Relaxed structures from a DFT study of B on C's site at the Si core of the basal 90° Shockley partial in SiC (P63mc)

They can include metastable forms and reference structures, such as a clean host or a free molecule. Learned potentials proposed many of the starting structures, and made any amorphous part.

The defect in the dipole's cell (BC447Si448, charge -1), relaxed in r2SCAN:
896
Lattice="19.5527 -20.1928 -1.5565 17.7566 20.1928 1.5522 0 0 12.3107" pbc="T T T"
Si 8.975 -2.386 -0.185
C 8.89 -5.504 -0.063
C 17.583 -17.964 -0.013
Si 19.372 -17.342 -0.008
C 19.457 -15.448 -0.01
Si 15.941 -14.794 -0.01
Si 21.245 -14.823 -0.011
C 15.972 -12.903 -0.011
C 21.285 -12.921 -0.013
Si 14.207 -12.275 -0.011
Si 19.513 -12.287 -0.011
Si 24.854 -12.308 -0.019
C 14.205 -10.401 -0.012
C 19.521 -10.396 -0.011
C 24.865 -10.4 -0.014
Si 12.429 -9.79 -0.014
Si 17.743 -9.764 -0.011
Si 23.082 -9.757 -0.012
Si 28.434 -9.759 -0.015
C 12.411 -7.916 -0.019
C 17.719 -7.872 -0.01
C 23.069 -7.855 -0.009
C 28.444 -7.837 -0.008
Si 8.883 -7.354 -0.035
Si 14.171 -7.282 -0.012
Si 19.489 -7.24 -0.009
Si 24.852 -7.201 -0.009
Si 30.233 -7.201 -0.016
C 14.128 -5.405 -0.009
C 19.432 -5.351 -0.008
C 24.813 -5.313 -0.005
C 30.263 -5.287 -0.019
Si 10.644 -4.887 -0.019
Si 5.41 -4.812 -0.021
Si 15.873 -4.748 -0.007
Si 21.2 -4.705 -0.009
Si 32.08 -4.686 -0.01
Si 26.617 -4.627 0.039
C 10.653 -3.056 -0.009
C 5.493 -2.926 -0.019
C 15.771 -2.856 0
C 21.076 -2.81 -0.012
C 32.173 -2.781 -0.015
Si 13.988 -2.254 0.003
Si 3.792 -2.238 0.011
Si 19.263 -2.198 -0.006
Si 24.619 -2.098 0.012
Si 30.375 -2.11 -0.028
C 13.783 -0.366 0.027
C 19.049 -0.311 -0.004
C 36.016 -0.303 -0.005
B 26.546 -2.655 0.116
C 4.057 -0.345 0.072
Si 5.934 0.244 0.123
Si 11.991 0.229 0.07
Si 27.172 0.514 0.371
Si 9.406 0.205 1.202
C 8.073 -3.028 1.363
Si 25.077 0.523 1.392
C 8.968 2.096 1.413
C 20.235 -17.979 1.534
C 22.121 -15.466 1.53
C 16.809 -15.431 1.528
Si 18.586 -14.807 1.528
Si 23.921 -14.85 1.522
C 13.327 -12.881 1.529
C 18.624 -12.911 1.527
C 23.954 -12.939 1.522
Si 16.858 -12.28 1.527
Si 22.179 -12.294 1.526
C 11.549 -10.41 1.526
C 16.86 -10.397 1.527
C 22.19 -10.397 1.528
C 27.541 -10.411 1.524
Si 9.773 -9.808 1.524
Si 15.085 -9.776 1.527
Si 20.409 -9.761 1.528
Si 25.761 -9.752 1.526
C 9.765 -7.942 1.511
C 15.062 -7.893 1.526
C 20.388 -7.863 1.53
C 25.763 -7.837 1.53
Si 11.529 -7.325 1.526
Si 16.824 -7.256 1.529
Si 22.167 -7.224 1.528
Si 27.554 -7.191 1.541
C 6.258 -5.456 1.516
C 11.508 -5.464 1.529
C 16.77 -5.371 1.532
C 22.113 -5.332 1.531
Si 8.03 -4.877 1.457
Si 13.241 -4.787 1.529
Si 18.525 -4.725 1.531
Si 23.891 -4.67 1.525
Si 29.381 -4.651 1.537
C 2.892 -2.87 1.542
C 13.166 -2.896 1.541
C 18.407 -2.832 1.534
C 23.739 -2.779 1.544
Si 6.374 -2.358 1.526
Si 11.396 -2.31 1.526
Si 16.608 -2.216 1.541
Si 21.929 -2.177 1.537
Si 33.121 -2.173 1.529
C 21.683 -0.29 1.529
C 33.366 -0.279 1.502
Si 19.891 0.328 1.54
Si 35.164 0.336 1.525
Si 29.932 0.402 1.532
C 14.381 2.178 1.55
C 19.721 2.222 1.542
Si 5.183 2.798 1.544
Si 10.753 2.758 1.515
Si 16.153 2.822 1.545
Si 21.467 2.867 1.539
Si 31.861 2.896 1.545
C 5.25 4.697 1.536
C 10.688 4.66 1.531
C 16.067 4.713 1.542
C 21.394 4.753 1.545
C 31.924 4.783 1.544
Si 7.057 5.309 1.509
Si 12.47 5.317 1.539
Si 17.838 5.356 1.542
Si 28.426 5.456 1.548
C 7.078 7.229 1.527
C 12.445 7.227 1.541
C 17.798 7.251 1.543
C 23.118 7.284 1.547
C 28.426 7.323 1.543
Si 10.655 7.856 1.538
Si 16.013 7.871 1.543
Si 21.342 7.887 1.544
Si 26.651 7.914 1.548
C 10.66 9.771 1.542
C 16.008 9.765 1.544
C 21.329 9.766 1.542
C 26.644 9.777 1.538
Si 14.23 10.404 1.544
Si 19.559 10.396 1.543
Si 24.868 10.383 1.54
C 14.253 12.309 1.547
C 19.573 12.287 1.545
C 24.866 12.251 1.535
Si 16.041 12.931 1.547
Si 21.348 12.899 1.542
C 16.099 14.825 1.55
C 21.391 14.781 1.543
Si 17.893 15.45 1.55
C 27.568 -5.297 1.56
C 29.485 -2.755 1.55
Si 27.682 -2.072 1.625
C 11.155 -0.421 1.592
C 1.349 -0.316 1.552
C 16.388 -0.33 1.558
Si 3.154 0.303 1.568
Si 14.569 0.285 1.582
C 3.356 2.195 1.551
C 30.09 2.296 1.561
C 24.912 2.383 1.55
Si 26.665 2.985 1.601
C 26.665 4.846 1.574
Si 23.147 5.403 1.55
C 18.01 17.347 1.556
Si 16.26 17.995 1.553
C 6.747 -0.522 1.759
C 28.177 -0.212 1.759
C 8.278 -0.527 2.472
Si 8.809 -2.357 2.905
Si 8.883 -7.34 3.045
C 8.879 -5.48 3.02
Si 10.618 -4.831 3.049
Si 24.687 -2.126 3.035
C 24.408 -0.238 2.997
C 30.83 -0.245 3.021
Si 22.555 0.357 3.045
Si 7.942 2.72 2.972
C 7.955 4.642 3.026
C 17.579 -17.963 3.067
Si 19.369 -17.34 3.07
C 19.455 -15.447 3.068
Si 15.951 -14.781 3.068
Si 21.242 -14.822 3.067
C 15.978 -12.896 3.068
C 21.283 -12.92 3.065
Si 14.209 -12.277 3.069
Si 19.512 -12.287 3.067
Si 24.856 -12.31 3.059
C 14.207 -10.403 3.067
C 19.52 -10.396 3.068
C 24.867 -10.4 3.065
Si 12.432 -9.795 3.064
Si 17.742 -9.766 3.067
Si 23.086 -9.754 3.066
Si 28.435 -9.761 3.067
C 12.418 -7.926 3.059
C 17.718 -7.874 3.068
C 23.076 -7.844 3.068
C 28.447 -7.842 3.08
Si 14.173 -7.283 3.063
Si 19.488 -7.24 3.068
Si 24.861 -7.193 3.065
Si 30.235 -7.204 3.077
C 14.131 -5.406 3.064
C 19.431 -5.352 3.071
C 24.833 -5.286 3.066
C 30.268 -5.29 3.087
Si 5.41 -4.818 3.065
Si 15.873 -4.746 3.07
Si 21.198 -4.706 3.069
Si 32.09 -4.695 3.077
Si 26.631 -4.616 3.072
C 5.498 -2.94 3.073
C 10.575 -2.936 3.056
C 15.767 -2.852 3.077
C 21.065 -2.814 3.075
C 32.198 -2.801 3.085
C 26.579 -2.691 3.11
Si 3.788 -2.247 3.081
Si 13.978 -2.247 3.085
Si 19.258 -2.199 3.076
Si 30.425 -2.113 3.073
C 13.697 -0.365 3.14
C 3.975 -0.349 3.11
C 19.04 -0.314 3.073
C 36.006 -0.301 3.076
Si 5.767 0.241 3.146
Si 0.506 0.322 3.094
Si 17.245 0.311 3.086
Si 32.568 0.361 3.055
C 6.07 2.132 3.067
C 11.662 2.12 3.086
C 17.068 2.205 3.082
C 22.353 2.248 3.079
C 32.715 2.258 3.078
Si 2.489 2.831 3.093
Si 13.453 2.783 3.089
Si 18.824 2.843 3.078
Si 24.073 2.926 3.098
Si 34.488 2.872 3.078
Si 29.279 3.001 3.095
C 13.377 4.681 3.08
C 18.74 4.732 3.081
C 24.03 4.801 3.1
C 29.302 4.855 3.084
Si 9.759 5.28 3.065
Si 15.157 5.336 3.082
Si 20.5 5.374 3.082
Si 25.783 5.443 3.106
Si 31.071 5.437 3.083
C 9.759 7.208 3.075
C 15.123 7.239 3.082
C 20.463 7.264 3.083
C 25.77 7.312 3.091
Si 7.979 7.865 3.07
Si 13.334 7.862 3.082
Si 18.683 7.879 3.082
Si 23.994 7.903 3.085
Si 29.31 7.918 3.082
C 13.333 9.767 3.083
C 18.673 9.766 3.082
C 23.984 9.771 3.08
Si 11.553 10.421 3.082
Si 16.899 10.4 3.083
Si 22.212 10.39 3.081
C 11.571 12.343 3.086
C 16.921 12.298 3.085
C 22.218 12.271 3.08
Si 18.7 12.919 3.084
Si 23.991 12.868 3.074
Si 13.366 12.953 3.085
C 18.756 14.808 3.087
C 13.415 14.852 3.086
Si 20.54 15.428 3.085
Si 15.223 15.468 3.088
C 15.335 17.367 3.09
Si 18.914 17.98 3.095
Si 11.82 0.22 3.187
C 27.53 2.385 3.154
Si 27.883 0.572 3.449
Si 8.34 0.214 4.293
C 8.058 -3.007 4.496
Si 29.976 0.541 4.478
C 8.796 2.082 4.503
C 20.234 -17.978 4.608
Si 22.039 -17.358 4.611
C 22.121 -15.464 4.604
C 16.807 -15.433 4.607
Si 18.585 -14.809 4.608
Si 23.92 -14.848 4.597
C 13.323 -12.888 4.607
C 18.624 -12.912 4.607
C 23.954 -12.938 4.598
Si 16.858 -12.28 4.607
Si 22.179 -12.293 4.603
C 11.55 -10.409 4.603
C 16.86 -10.397 4.607
C 22.191 -10.393 4.605
C 27.539 -10.412 4.601
Si 9.773 -9.809 4.598
Si 15.085 -9.774 4.605
Si 20.41 -9.759 4.606
Si 25.761 -9.75 4.603
C 9.765 -7.945 4.584
C 15.061 -7.89 4.604
C 20.392 -7.859 4.607
C 25.762 -7.829 4.608
Si 11.528 -7.323 4.589
Si 16.823 -7.255 4.606
Si 22.172 -7.219 4.606
Si 27.548 -7.176 4.614
C 6.258 -5.462 4.597
C 11.507 -5.458 4.582
C 16.769 -5.37 4.609
C 22.124 -5.323 4.607
C 27.539 -5.247 4.628
Si 8.021 -4.868 4.556
Si 13.247 -4.798 4.603
Si 18.525 -4.725 4.61
Si 23.907 -4.664 4.603
Si 29.341 -4.603 4.61
C 2.895 -2.865 4.622
C 13.18 -2.918 4.612
C 18.404 -2.833 4.614
C 23.806 -2.764 4.598
C 29.346 -2.63 4.609
Si 11.415 -2.364 4.626
Si 6.378 -2.298 4.609
Si 16.608 -2.217 4.617
Si 21.949 -2.173 4.601
Si 33.136 -2.174 4.612
C 1.364 -0.316 4.642
C 16.401 -0.33 4.623
C 21.691 -0.292 4.578
C 33.37 -0.281 4.61
Si 14.594 0.287 4.64
Si 19.892 0.327 4.6
Si 35.164 0.338 4.619
Si 25.12 0.384 4.594
C 3.37 2.189 4.635
C 14.396 2.181 4.623
C 19.719 2.221 4.616
C 24.958 2.287 4.631
C 30.146 2.395 4.624
Si 10.683 2.686 4.599
Si 5.203 2.783 4.628
Si 16.161 2.825 4.62
Si 21.463 2.864 4.615
Si 31.894 2.937 4.619
C 10.655 4.62 4.61
C 5.257 4.687 4.616
C 16.071 4.715 4.619
C 21.392 4.752 4.62
C 31.943 4.811 4.62
Si 7.064 5.296 4.588
Si 12.453 5.297 4.616
Si 17.841 5.357 4.62
Si 23.141 5.415 4.626
Si 28.426 5.448 4.632
C 7.081 7.221 4.605
C 12.437 7.215 4.618
C 17.799 7.252 4.62
C 23.114 7.291 4.624
C 28.426 7.318 4.624
Si 10.654 7.855 4.615
Si 16.014 7.871 4.62
Si 21.34 7.89 4.622
Si 26.651 7.914 4.626
C 10.66 9.77 4.619
C 16.008 9.766 4.621
C 21.328 9.768 4.62
C 26.644 9.775 4.616
Si 14.23 10.406 4.621
Si 19.558 10.397 4.621
Si 24.869 10.384 4.617
C 14.254 12.312 4.623
C 19.572 12.287 4.622
C 24.867 12.255 4.612
Si 16.041 12.932 4.624
Si 21.347 12.898 4.62
C 16.099 14.826 4.626
C 21.39 14.779 4.622
Si 17.894 15.452 4.627
C 18.009 17.35 4.633
Si 16.257 17.995 4.631
Si 27.378 -2.065 4.68
C 6.595 -0.402 4.688
Si 3.182 0.299 4.667
Si 26.669 2.975 4.676
C 26.662 4.838 4.65
C 11.024 -0.534 4.836
C 26.896 -0.227 4.8
C 9.482 -0.554 5.513
Si 8.974 -2.386 5.971
C 17.583 -17.964 6.143
Si 19.372 -17.341 6.147
C 19.457 -15.448 6.146
Si 15.94 -14.795 6.145
Si 21.245 -14.822 6.145
C 15.971 -12.904 6.145
C 21.285 -12.92 6.143
Si 14.206 -12.274 6.144
Si 19.513 -12.286 6.144
Si 24.854 -12.307 6.136
C 14.205 -10.4 6.143
C 19.521 -10.395 6.144
C 24.866 -10.397 6.142
Si 12.429 -9.79 6.142
Si 17.743 -9.764 6.145
Si 23.085 -9.752 6.144
Si 28.433 -9.759 6.14
C 12.411 -7.916 6.137
C 17.72 -7.872 6.145
C 23.076 -7.843 6.146
C 28.445 -7.833 6.148
Si 8.883 -7.354 6.12
Si 14.171 -7.282 6.143
Si 19.49 -7.239 6.146
Si 24.861 -7.193 6.147
Si 30.236 -7.204 6.14
C 8.89 -5.504 6.092
C 14.128 -5.405 6.146
C 19.434 -5.35 6.147
C 30.266 -5.289 6.136
Si 10.644 -4.887 6.136
Si 5.41 -4.812 6.134
Si 15.873 -4.748 6.149
Si 21.202 -4.704 6.146
Si 32.084 -4.689 6.145
C 10.652 -3.056 6.146
C 5.493 -2.926 6.137
C 21.081 -2.809 6.143
C 32.172 -2.783 6.141
Si 19.264 -2.198 6.149
Si 30.379 -2.108 6.128
C 24.234 -0.259 6.101
C 30.653 -0.215 6.083
Si 22.49 0.349 6.128
Si 32.501 0.37 6.127
C 11.688 2.121 6.142
Si 7.954 2.724 6.091
C 7.959 4.645 6.126
Si 9.76 5.284 6.144
Si 7.978 7.864 6.147
C 24.83 -5.283 6.152
Si 26.623 -4.615 6.187
C 15.769 -2.857 6.156
C 26.566 -2.681 6.248
Si 13.987 -2.254 6.158
Si 3.792 -2.238 6.167
Si 24.643 -2.116 6.166
C 13.782 -0.366 6.182
C 4.058 -0.345 6.227
C 19.052 -0.312 6.151
C 36.018 -0.303 6.151
Si 11.99 0.229 6.226
Si 0.503 0.323 6.168
Si 17.24 0.311 6.165
C 6.101 2.141 6.184
C 17.067 2.204 6.162
C 22.345 2.247 6.151
C 32.703 2.258 6.157
C 27.515 2.359 6.227
Si 13.465 2.795 6.153
Si 18.825 2.84 6.158
Si 24.067 2.933 6.153
Si 29.269 2.947 6.177
Si 34.483 2.868 6.159
C 13.382 4.688 6.155
C 18.74 4.73 6.159
C 24.027 4.804 6.158
C 29.294 4.822 6.169
Si 15.16 5.339 6.156
Si 20.501 5.372 6.16
Si 25.782 5.444 6.181
Si 31.064 5.425 6.16
C 9.76 7.21 6.152
C 15.124 7.24 6.158
C 20.463 7.263 6.16
C 25.769 7.312 6.167
Si 13.335 7.861 6.156
Si 18.684 7.878 6.16
Si 23.993 7.903 6.163
Si 29.311 7.92 6.16
C 13.335 9.765 6.159
C 18.673 9.766 6.16
C 23.984 9.771 6.157
Si 11.556 10.416 6.159
Si 16.899 10.4 6.161
Si 22.212 10.39 6.158
C 11.578 12.331 6.164
C 16.92 12.298 6.162
C 22.218 12.27 6.158
Si 13.371 12.95 6.165
Si 18.701 12.919 6.162
Si 23.992 12.865 6.153
C 13.423 14.848 6.169
C 18.756 14.809 6.164
Si 20.541 15.43 6.163
Si 15.228 15.467 6.167
C 15.344 17.364 6.172
Si 18.917 17.98 6.175
Si 5.934 0.244 6.278
Si 27.17 0.539 6.526
Si 9.406 0.205 7.357
C 8.073 -3.028 7.518
Si 8.03 -4.877 7.612
Si 25.078 0.534 7.561
C 8.968 2.096 7.568
C 20.235 -17.979 7.689
C 22.121 -15.466 7.685
C 16.808 -15.431 7.683
Si 18.586 -14.807 7.683
Si 23.921 -14.849 7.677
C 13.327 -12.88 7.684
C 18.624 -12.911 7.682
C 23.954 -12.939 7.677
Si 16.857 -12.281 7.682
Si 22.18 -12.293 7.681
C 11.549 -10.41 7.682
C 16.86 -10.397 7.682
C 22.191 -10.393 7.682
C 27.54 -10.41 7.678
Si 9.773 -9.808 7.679
Si 15.085 -9.776 7.682
Si 20.409 -9.76 7.684
Si 25.761 -9.751 7.681
C 9.765 -7.942 7.667
C 15.062 -7.893 7.681
C 20.391 -7.861 7.685
C 25.763 -7.83 7.686
Si 11.529 -7.325 7.681
Si 16.824 -7.256 7.684
Si 22.169 -7.222 7.686
Si 27.552 -7.185 7.691
C 6.258 -5.456 7.671
C 11.508 -5.464 7.684
C 16.77 -5.371 7.686
C 22.117 -5.329 7.687
C 27.56 -5.268 7.702
Si 13.241 -4.787 7.684
Si 18.525 -4.725 7.686
Si 23.895 -4.671 7.691
Si 29.386 -4.654 7.69
C 2.893 -2.871 7.697
C 13.166 -2.896 7.696
C 18.406 -2.832 7.687
C 23.772 -2.778 7.689
C 29.461 -2.757 7.688
Si 6.374 -2.358 7.682
Si 11.395 -2.31 7.681
Si 16.607 -2.216 7.695
Si 21.937 -2.175 7.688
Si 33.125 -2.174 7.683
C 11.154 -0.421 7.747
C 1.349 -0.316 7.707
C 16.388 -0.33 7.712
C 21.689 -0.291 7.684
C 33.368 -0.28 7.658
Si 3.155 0.303 7.724
Si 14.569 0.285 7.737
Si 19.893 0.328 7.694
Si 35.165 0.336 7.681
Si 29.93 0.393 7.681
C 3.356 2.194 7.707
C 14.381 2.178 7.705
C 19.723 2.222 7.696
C 30.087 2.291 7.714
C 24.911 2.389 7.706
Si 5.183 2.798 7.7
Si 10.753 2.758 7.67
Si 16.153 2.822 7.7
Si 21.47 2.864 7.695
Si 31.859 2.894 7.7
C 5.25 4.697 7.691
C 10.688 4.66 7.686
C 16.067 4.713 7.697
C 21.395 4.751 7.699
C 31.923 4.781 7.699
C 26.664 4.852 7.728
Si 7.057 5.309 7.664
Si 12.47 5.317 7.694
Si 17.838 5.356 7.697
Si 23.147 5.404 7.706
Si 28.426 5.459 7.704
C 7.078 7.229 7.683
C 12.445 7.227 7.696
C 17.798 7.251 7.698
C 23.118 7.284 7.702
C 28.426 7.324 7.698
Si 10.655 7.856 7.693
Si 16.014 7.871 7.698
Si 21.342 7.887 7.699
Si 26.651 7.915 7.704
C 10.659 9.771 7.697
C 16.008 9.765 7.699
C 21.329 9.766 7.698
C 26.644 9.777 7.694
Si 14.23 10.403 7.699
Si 19.559 10.397 7.699
Si 24.868 10.383 7.695
C 14.255 12.308 7.703
C 19.573 12.287 7.7
C 24.866 12.251 7.69
Si 16.042 12.93 7.702
Si 21.348 12.899 7.697
C 16.101 14.824 7.705
C 21.391 14.781 7.699
Si 17.894 15.45 7.705
C 18.012 17.346 7.711
Si 16.263 17.995 7.709
Si 27.659 -2.091 7.759
Si 26.663 2.995 7.757
C 6.747 -0.522 7.914
C 28.161 -0.234 7.887
C 8.278 -0.527 8.627
Si 8.809 -2.357 9.061
Si 7.942 2.72 9.127
C 17.578 -17.963 9.222
Si 19.368 -17.341 9.225
C 19.454 -15.448 9.223
Si 15.95 -14.781 9.223
Si 21.242 -14.822 9.222
C 15.978 -12.896 9.223
C 21.283 -12.921 9.22
Si 14.209 -12.277 9.224
Si 19.512 -12.287 9.222
Si 24.856 -12.31 9.214
C 14.207 -10.403 9.222
C 19.52 -10.396 9.222
C 24.867 -10.4 9.219
Si 12.432 -9.795 9.22
Si 17.742 -9.766 9.222
Si 23.085 -9.754 9.222
Si 28.434 -9.76 9.219
C 12.418 -7.926 9.215
C 17.718 -7.874 9.223
C 23.076 -7.844 9.224
C 28.446 -7.838 9.227
Si 8.883 -7.34 9.201
Si 14.173 -7.283 9.218
Si 19.488 -7.24 9.224
Si 24.861 -7.193 9.227
Si 30.235 -7.204 9.231
C 8.879 -5.48 9.175
C 14.131 -5.406 9.219
C 19.431 -5.352 9.225
C 24.832 -5.285 9.227
C 30.268 -5.291 9.238
Si 5.41 -4.818 9.22
Si 10.618 -4.831 9.205
Si 15.873 -4.746 9.225
Si 21.197 -4.706 9.226
Si 32.09 -4.696 9.229
Si 26.627 -4.614 9.237
C 5.498 -2.94 9.229
C 10.575 -2.936 9.211
C 15.767 -2.852 9.232
C 21.066 -2.815 9.221
C 32.198 -2.802 9.229
C 26.575 -2.681 9.208
Si 3.788 -2.247 9.236
Si 13.979 -2.247 9.24
Si 19.259 -2.199 9.226
Si 24.682 -2.121 9.205
Si 30.425 -2.116 9.225
C 19.039 -0.314 9.225
C 36.006 -0.301 9.232
C 24.404 -0.234 9.156
C 30.826 -0.248 9.17
Si 0.506 0.322 9.25
Si 17.244 0.311 9.239
Si 22.552 0.359 9.205
Si 32.566 0.36 9.209
C 6.07 2.131 9.223
C 11.662 2.12 9.241
C 17.068 2.205 9.236
C 22.352 2.249 9.236
C 32.714 2.257 9.233
Si 2.489 2.831 9.249
Si 13.453 2.783 9.244
Si 18.824 2.843 9.233
Si 34.487 2.871 9.233
Si 29.279 3.001 9.248
C 7.955 4.642 9.181
C 13.377 4.681 9.236
C 18.74 4.732 9.235
C 29.303 4.855 9.238
Si 9.759 5.281 9.22
Si 15.157 5.336 9.237
Si 20.5 5.375 9.237
Si 31.071 5.437 9.238
C 9.759 7.208 9.23
C 15.123 7.239 9.237
C 20.463 7.264 9.237
C 25.77 7.313 9.247
Si 7.978 7.865 9.225
Si 13.334 7.862 9.237
Si 18.683 7.879 9.237
Si 23.994 7.903 9.241
Si 29.311 7.918 9.238
C 13.334 9.767 9.239
C 18.673 9.766 9.237
C 23.984 9.771 9.235
Si 11.554 10.42 9.237
Si 16.899 10.4 9.238
Si 22.212 10.39 9.236
C 11.572 12.342 9.241
C 16.921 12.298 9.24
C 22.218 12.271 9.236
Si 18.701 12.919 9.24
Si 23.991 12.868 9.229
Si 13.368 12.952 9.24
C 18.757 14.808 9.243
C 13.417 14.851 9.241
Si 20.541 15.428 9.24
Si 15.225 15.468 9.243
C 15.338 17.366 9.243
C 13.697 -0.365 9.295
C 3.975 -0.349 9.266
Si 5.767 0.241 9.302
Si 11.82 0.22 9.342
C 27.531 2.39 9.297
Si 24.071 2.93 9.256
C 24.029 4.804 9.255
Si 25.783 5.444 9.263
Si 18.915 17.98 9.251
Si 27.876 0.575 9.591
Si 8.34 0.214 10.449
Si 29.969 0.539 10.627
C 9.766 -7.945 10.739
Si 11.528 -7.323 10.745
C 11.507 -5.458 10.737
Si 8.021 -4.868 10.711
C 8.059 -3.007 10.651
C 23.775 -2.763 10.744
C 29.37 -2.632 10.743
C 21.68 -0.291 10.731
C 8.796 2.082 10.658
Si 7.064 5.296 10.743
C 20.233 -17.978 10.763
Si 22.039 -17.358 10.766
C 22.121 -15.464 10.759
C 16.807 -15.433 10.762
Si 18.585 -14.809 10.763
Si 23.92 -14.848 10.752
C 13.323 -12.888 10.763
C 18.624 -12.912 10.761
C 23.954 -12.938 10.752
Si 16.858 -12.28 10.762
Si 22.179 -12.294 10.757
C 11.55 -10.41 10.759
C 16.86 -10.397 10.762
C 22.19 -10.396 10.759
C 27.54 -10.412 10.755
Si 9.774 -9.809 10.754
Si 15.085 -9.774 10.76
Si 20.409 -9.76 10.761
Si 25.761 -9.751 10.758
C 15.061 -7.89 10.759
C 20.39 -7.861 10.762
C 25.761 -7.834 10.763
Si 16.823 -7.255 10.762
Si 22.169 -7.221 10.764
Si 27.548 -7.177 10.766
C 6.258 -5.462 10.753
C 16.769 -5.37 10.764
C 22.119 -5.327 10.763
C 27.542 -5.265 10.774
Si 13.248 -4.798 10.758
Si 18.525 -4.725 10.765
Si 23.902 -4.663 10.769
Si 29.336 -4.601 10.764
C 2.895 -2.865 10.777
C 13.18 -2.917 10.768
C 18.406 -2.833 10.767
Si 11.415 -2.364 10.781
Si 6.378 -2.298 10.764
Si 16.61 -2.217 10.771
Si 21.942 -2.174 10.752
Si 33.132 -2.175 10.765
Si 27.388 -2.059 10.812
C 6.595 -0.402 10.843
C 1.364 -0.316 10.797
C 16.402 -0.33 10.778
C 33.366 -0.281 10.764
Si 3.182 0.298 10.823
Si 14.595 0.287 10.795
Si 19.887 0.327 10.754
Si 35.161 0.337 10.774
Si 25.117 0.39 10.756
C 3.37 2.189 10.79
C 14.396 2.181 10.778
C 19.716 2.222 10.77
C 24.956 2.293 10.785
C 30.143 2.393 10.777
Si 10.684 2.686 10.754
Si 5.203 2.783 10.783
Si 16.161 2.825 10.775
Si 21.46 2.868 10.771
Si 31.892 2.936 10.774
Si 26.671 2.969 10.832
C 10.655 4.62 10.765
C 5.257 4.687 10.771
C 16.072 4.715 10.775
C 21.391 4.754 10.775
C 26.663 4.835 10.805
C 31.943 4.81 10.775
Si 12.453 5.297 10.771
Si 17.841 5.357 10.775
Si 23.141 5.416 10.782
Si 28.426 5.447 10.787
C 7.081 7.222 10.76
C 12.437 7.215 10.773
C 17.8 7.252 10.776
C 23.114 7.292 10.779
C 28.426 7.317 10.779
Si 10.653 7.856 10.77
Si 16.015 7.871 10.775
Si 21.34 7.89 10.777
Si 26.651 7.913 10.782
C 10.66 9.771 10.774
C 16.008 9.766 10.776
C 21.328 9.768 10.775
C 26.644 9.775 10.771
Si 14.23 10.406 10.777
Si 19.558 10.397 10.777
Si 24.869 10.384 10.772
C 14.254 12.312 10.779
C 19.572 12.287 10.778
C 24.867 12.255 10.767
Si 16.041 12.931 10.779
Si 21.347 12.898 10.776
C 16.099 14.825 10.782
C 21.39 14.779 10.777
Si 17.894 15.452 10.782
C 18.009 17.35 10.788
Si 16.257 17.995 10.786
C 26.896 -0.204 10.933
C 11.024 -0.534 10.991
C 9.482 -0.554 11.668
C 30.645 -0.213 12.238
Si 7.954 2.724 12.246
C 24.203 -0.236 12.25
Si 0.501 0.323 12.323
Si 17.239 0.311 12.321
Si 22.476 0.361 12.28
Si 32.495 0.37 12.281
C 6.1 2.141 12.339
C 11.688 2.121 12.297
C 17.066 2.205 12.317
C 22.337 2.256 12.306
C 32.702 2.258 12.312
Si 13.465 2.795 12.308
Si 18.824 2.841 12.313
Si 24.065 2.931 12.31
Si 29.266 2.943 12.333
Si 34.482 2.868 12.314
C 7.959 4.645 12.281
C 13.382 4.688 12.311
C 18.74 4.73 12.314
C 24.027 4.804 12.314
C 29.294 4.82 12.324
Si 9.76 5.284 12.3
Si 15.16 5.339 12.312
Si 20.501 5.373 12.315
Si 25.783 5.44 12.336
Si 31.063 5.424 12.316
C 9.76 7.21 12.308
C 15.124 7.241 12.313
C 20.463 7.263 12.316
C 25.769 7.31 12.323
Si 7.979 7.865 12.302
Si 13.335 7.861 12.311
Si 18.683 7.879 12.315
Si 23.994 7.902 12.318
Si 29.311 7.919 12.315
C 13.335 9.765 12.314
C 18.673 9.766 12.315
C 23.984 9.77 12.312
Si 11.555 10.416 12.315
Si 16.899 10.4 12.316
Si 22.212 10.39 12.314
C 11.576 12.332 12.319
C 16.92 12.298 12.318
C 22.218 12.27 12.313
Si 18.7 12.919 12.317
Si 23.992 12.865 12.308
Si 13.369 12.951 12.32
C 13.421 14.849 12.324
C 18.756 14.809 12.32
Si 20.541 15.43 12.319
Si 15.226 15.467 12.322
C 15.342 17.365 12.325
Si 18.916 17.98 12.331
C 27.515 2.348 12.384
